Relaxed structures: Pm-3m TiIr3(111) on P21/c MoO2(010)

1 cell of TiIr3(111) on 1 of MoO2(010), with [1-10] along [100]; the film is strained by +3.8% and +1.6% in the plane and −1.1% along its normal. The learned potential PET-MAD placed the film on the substrate, for up to three pairs of terminations. DFT then relaxed up to 6 Å on each side of the interface, with the rest of the substrate held and the rest of the film rigid, and the same atoms of each slab alone.

The interface (18 Ir, 10 Mo, 20 O and 6 Ti atoms), relaxed in r2SCAN+rVV10:
54
Lattice="5.5338 0 0 -2.6986 4.8711 0 0 0 38.4" pbc="T T F"
O 0.161 0.01 6.994
O -0.855 2.703 7.288
Mo 4.905 1.095 8.341
Mo -1.967 3.765 8.437
O 3.235 1.938 9.206
O 1.826 4.236 9.271
O 0.453 1.832 9.663
O -0.8 4.432 9.735
Mo 2.061 1.383 10.757
Mo 0.754 3.479 10.817
O 3.636 0.439 11.698
O 2.386 3.035 11.811
O 0.956 0.585 12.117
O -0.492 2.874 12.205
Mo 4.865 1.039 13.159
Mo -2.03 3.832 13.235
O 3.279 1.962 14.085
O 1.821 4.242 14.184
O 0.418 1.824 14.602
O -0.822 4.406 14.678
Mo 2.109 1.384 15.582
Mo 0.77 3.496 15.678
O 3.652 0.502 16.408
O 2.529 3.074 16.46
O 1.036 0.634 17.129
O -0.41 2.912 17.167
Mo -0.558 1.148 18.196
Mo -1.98 3.819 18.195
O 1.633 4.181 18.502
O 3.126 1.849 18.637
Ir 0.246 1.751 20.421
Ir -1.091 4.175 20.425
Ti 2.939 1.718 20.494
Ir 1.595 4.148 20.523
Ti 0.202 0.141 22.601
Ir -1.146 2.58 22.645
Ir 2.999 0.156 22.682
Ir 1.643 2.593 22.681
Ir 4.364 0.984 24.837
Ir 3.015 3.415 24.84
Ir 1.583 0.962 24.85
Ti 0.23 3.403 24.867
Ir 0.197 1.798 27.031
Ti 2.965 1.799 27.031
Ir -1.153 4.235 27.03
Ir 1.617 4.236 27.03
Ir 2.932 0.186 29.232
Ir -1.184 2.624 29.234
Ir 1.584 2.622 29.236
Ti 0.157 0.187 29.291
Ti 0.204 3.444 31.276
Ir 1.518 0.991 31.365
Ir 4.341 0.995 31.362
Ir 2.965 3.48 31.367

The strained slab of Pm-3m TiIr3(111) alone (18 Ir and 6 Ti atoms), relaxed in r2SCAN+rVV10:
24
Lattice="5.5338 0 0 -2.6986 4.8711 0 0 0 24" pbc="T T F"
Ir 0.209 1.663 6.597
Ti 2.975 1.719 6.639
Ir -1.14 4.154 6.607
Ir 1.677 4.185 6.599
Ti 0.189 0.106 8.699
Ir 2.959 0.132 8.71
Ir -1.183 2.522 8.709
Ir 1.61 2.537 8.704
Ir 1.571 0.935 10.902
Ir 4.334 0.932 10.903
Ti 0.212 3.37 10.946
Ir 2.983 3.364 10.901
Ir 0.183 1.758 13.093
Ti 2.95 1.758 13.093
Ir -1.167 4.194 13.092
Ir 1.603 4.195 13.092
Ir 2.918 0.146 15.295
Ir -1.198 2.584 15.296
Ir 1.57 2.582 15.298
Ti 0.142 0.147 15.353
Ti 0.189 3.404 17.338
Ir 1.503 0.95 17.427
Ir 4.327 0.955 17.425
Ir 2.951 3.439 17.43
